Relaxed structures: P63mc CdSe(10-10) on Fm-3m CaO(100)

3 cells of CdSe(10-10) on 8 of CaO(100), with [0001] along [011]; the film is strained by +4.4% and −3.8% in the plane and −0.6% along its normal. The learned potential PET-MAD placed the film on the substrate, for up to three pairs of terminations. DFT then relaxed up to 6 Å on each side of the interface, with the rest of the substrate held and the rest of the film rigid, and the same atoms of each slab alone.

The interface (64 Ca, 36 Cd, 64 O and 36 Se atoms), relaxed in r2SCAN+rVV10:
200
Lattice="6.7783 0 0 0 13.5567 0 0 0 53.76" pbc="T T F"
Ca 1.696 1.692 7.225
Ca 5.085 1.692 7.225
Ca 1.696 5.081 7.225
Ca 5.085 5.081 7.225
Ca 1.696 8.47 7.225
Ca 5.085 8.47 7.225
Ca 1.696 11.859 7.225
Ca 5.085 11.859 7.225
O -0.001 3.386 7.256
O 3.389 3.386 7.256
O -0.001 6.775 7.256
O 3.389 6.775 7.256
O -0.001 10.165 7.256
O 3.389 10.165 7.256
O -0.001 13.554 7.256
O 3.389 13.554 7.256
Ca 0.001 -0.001 9.591
Ca 3.39 -0.001 9.591
O 1.694 1.694 9.601
O 5.083 1.694 9.601
Ca 0.001 3.388 9.591
Ca 3.39 3.388 9.591
O 1.694 5.084 9.601
O 5.083 5.084 9.601
Ca 0.001 6.777 9.591
Ca 3.39 6.777 9.591
O 1.694 8.473 9.601
O 5.083 8.473 9.601
Ca 0.001 10.166 9.591
Ca 3.39 10.166 9.591
O 1.694 11.862 9.601
O 5.083 11.862 9.601
O 0 0 11.983
O 3.389 0 11.983
Ca 1.695 1.695 11.983
Ca 5.084 1.695 11.983
O 0 3.389 11.983
O 3.389 3.389 11.983
Ca 1.695 5.084 11.983
Ca 5.084 5.084 11.983
O 0 6.778 11.983
O 3.389 6.778 11.983
Ca 1.695 8.473 11.983
Ca 5.084 8.473 11.983
O 0 10.167 11.983
O 3.389 10.167 11.983
Ca 1.695 11.862 11.983
Ca 5.084 11.862 11.983
Ca 0 0 14.379
Ca 3.389 0 14.379
O 1.695 1.695 14.379
O 5.084 1.695 14.379
Ca 0 3.389 14.379
Ca 3.389 3.389 14.379
O 1.695 5.084 14.379
O 5.084 5.084 14.379
Ca 0 6.778 14.379
Ca 3.389 6.778 14.379
O 1.695 8.473 14.379
O 5.084 8.473 14.379
Ca 0 10.167 14.379
Ca 3.389 10.167 14.379
O 1.695 11.862 14.379
O 5.084 11.862 14.379
O 0 0 16.776
O 3.389 0 16.776
Ca 1.695 1.695 16.776
Ca 5.084 1.695 16.776
O 0 3.389 16.776
O 3.389 3.389 16.776
Ca 1.695 5.084 16.776
Ca 5.084 5.084 16.776
O 0 6.778 16.776
O 3.389 6.778 16.776
Ca 1.695 8.473 16.776
Ca 5.084 8.473 16.776
O 0 10.167 16.776
O 3.389 10.167 16.776
Ca 1.695 11.862 16.776
Ca 5.084 11.862 16.776
Ca 0 0 19.172
Ca 3.389 0 19.172
O 1.695 1.695 19.172
O 5.084 1.695 19.172
Ca 0 3.389 19.172
Ca 3.389 3.389 19.172
O 1.695 5.084 19.172
O 5.084 5.084 19.172
Ca 0 6.778 19.172
Ca 3.389 6.778 19.172
O 1.695 8.473 19.172
O 5.084 8.473 19.172
Ca 0 10.167 19.172
Ca 3.389 10.167 19.172
O 1.695 11.862 19.172
O 5.084 11.862 19.172
Ca 5.084 1.694 21.544
Ca 5.084 5.085 21.544
Ca 5.089 8.479 21.537
O 0.004 10.168 21.54
Ca 5.089 11.856 21.537
O 0.021 0.019 21.575
O 3.373 0.014 21.571
Ca 1.698 1.685 21.576
O 0.051 3.389 21.62
O 3.337 3.389 21.591
Ca 1.698 5.093 21.576
O 0.021 6.759 21.576
O 3.373 6.765 21.571
Ca 1.698 8.479 21.57
O 3.394 10.168 21.557
Ca 1.698 11.856 21.57
O 5.057 1.737 23.765
O 5.056 5.043 23.764
O 5.08 8.458 23.81
O 5.08 11.876 23.811
Ca 3.453 6.835 23.944
O 1.705 8.479 23.894
Ca 3.428 10.167 23.941
Ca 6.776 10.168 23.933
O 1.705 11.857 23.893
Ca 3.453 13.5 23.944
Ca 3.451 3.389 23.978
Ca 6.676 3.39 24.002
Ca 6.726 6.834 23.965
Ca 6.726 13.502 23.964
O 1.739 1.654 24.207
O 1.739 5.124 24.206
Cd 1.696 1.294 26.458
Cd 1.699 5.474 26.458
Se 5.9 1.086 26.745
Se 5.902 5.668 26.745
Se 5.915 10.156 26.794
Cd 1.661 10.16 27.215
Se 2.68 7.793 27.626
Se 2.679 12.528 27.625
Se 2.72 3.383 27.691
Cd 5.392 3.377 27.922
Cd 5.343 7.891 27.983
Cd 5.341 12.421 27.983
Cd 2.025 7.876 30.229
Cd 2.025 12.444 30.228
Cd 1.989 3.382 30.264
Se 6.134 3.376 30.423
Se 6.163 7.899 30.459
Se 6.163 12.411 30.459
Se 2.708 1.122 31.474
Cd 5.348 1.116 31.511
Se 2.708 5.641 31.474
Cd 5.348 5.635 31.511
Se 2.708 10.16 31.474
Cd 5.348 10.154 31.511
Cd 1.959 1.121 34.011
Se 6.099 1.117 34.047
Cd 1.959 5.64 34.011
Se 6.099 5.636 34.047
Cd 1.959 10.159 34.011
Se 6.099 10.155 34.047
Se 2.708 3.381 35.199
Cd 5.348 3.376 35.236
Se 2.708 7.9 35.199
Cd 5.348 7.895 35.236
Se 2.708 12.419 35.199
Cd 5.348 12.414 35.236
Cd 1.959 3.381 37.736
Cd 1.959 7.9 37.736
Cd 1.959 12.419 37.736
Se 6.099 3.376 37.772
Se 6.099 7.895 37.772
Se 6.099 12.414 37.772
Se 2.708 1.122 38.924
Se 2.708 5.641 38.924
Se 2.708 10.16 38.924
Cd 5.348 1.116 38.961
Cd 5.348 5.635 38.961
Cd 5.348 10.154 38.961
Cd 1.959 1.121 41.461
Se 6.099 1.117 41.497
Cd 1.959 5.64 41.461
Se 6.099 5.636 41.497
Cd 1.959 10.159 41.461
Se 6.099 10.155 41.497
Cd 5.311 3.375 42.625
Cd 5.311 7.894 42.625
Cd 5.311 12.413 42.625
Se 2.67 3.381 42.663
Se 2.67 7.9 42.663
Se 2.67 12.419 42.663
Se 6.057 3.376 45.174
Se 6.057 7.895 45.174
Se 6.057 12.414 45.174
Cd 1.979 3.375 45.257
Cd 1.979 7.894 45.257
Cd 1.979 12.413 45.257
Cd 4.882 1.116 45.763
Cd 4.882 5.635 45.763
Cd 4.882 10.154 45.763
Se 2.483 1.117 46.545
Se 2.483 5.636 46.545
Se 2.483 10.154 46.545

The strained slab of P63mc CdSe(10-10) alone (36 Cd and 36 Se atoms), relaxed in r2SCAN+rVV10:
72
Lattice="6.7783 0 0 0 13.5567 0 0 0 33.6" pbc="T T F"
Se 5.914 1.119 6.742
Se 5.914 5.637 6.741
Se 5.914 10.155 6.743
Cd 1.535 1.12 7.523
Cd 1.535 5.639 7.522
Cd 1.535 10.158 7.523
Cd 5.41 3.377 8.029
Cd 5.409 7.896 8.029
Cd 5.411 12.415 8.029
Se 2.71 3.38 8.114
Se 2.709 7.899 8.114
Se 2.711 12.418 8.115
Se 6.102 3.378 10.624
Se 6.101 7.897 10.623
Se 6.101 12.416 10.624
Cd 1.963 3.381 10.661
Cd 1.963 7.9 10.661
Cd 1.963 12.419 10.661
Se 2.751 1.123 11.789
Cd 5.391 1.117 11.825
Se 2.751 5.641 11.789
Cd 5.391 5.636 11.825
Se 2.751 10.16 11.789
Cd 5.391 10.155 11.825
Cd 2.002 1.122 14.325
Cd 2.002 5.641 14.325
Cd 2.002 10.16 14.325
Se 6.142 1.117 14.361
Se 6.142 5.636 14.361
Se 6.142 10.155 14.361
Se 2.751 3.382 15.513
Se 2.751 7.901 15.513
Se 2.751 12.42 15.513
Cd 5.391 3.376 15.55
Cd 5.391 7.895 15.55
Cd 5.391 12.414 15.55
Cd 2.002 3.381 18.05
Se 6.142 3.377 18.086
Cd 2.002 7.9 18.05
Se 6.142 7.896 18.086
Cd 2.002 12.419 18.05
Se 6.142 12.415 18.086
Se 2.751 1.123 19.238
Se 2.751 5.641 19.238
Se 2.751 10.16 19.238
Cd 5.391 1.117 19.275
Cd 5.391 5.636 19.275
Cd 5.391 10.155 19.275
Cd 2.002 1.122 21.775
Se 6.142 1.117 21.811
Cd 2.002 5.641 21.775
Se 6.142 5.636 21.811
Cd 2.002 10.16 21.775
Se 6.142 10.155 21.811
Cd 5.354 3.376 22.939
Cd 5.354 7.895 22.939
Cd 5.354 12.414 22.939
Se 2.713 3.382 22.977
Se 2.713 7.901 22.977
Se 2.713 12.42 22.977
Se 6.1 3.377 25.488
Se 6.1 7.895 25.488
Se 6.1 12.414 25.488
Cd 2.022 3.376 25.571
Cd 2.022 7.895 25.571
Cd 2.022 12.414 25.571
Cd 4.925 1.117 26.077
Cd 4.925 5.636 26.077
Cd 4.925 10.154 26.077
Se 2.526 1.117 26.859
Se 2.526 5.636 26.859
Se 2.526 10.155 26.859
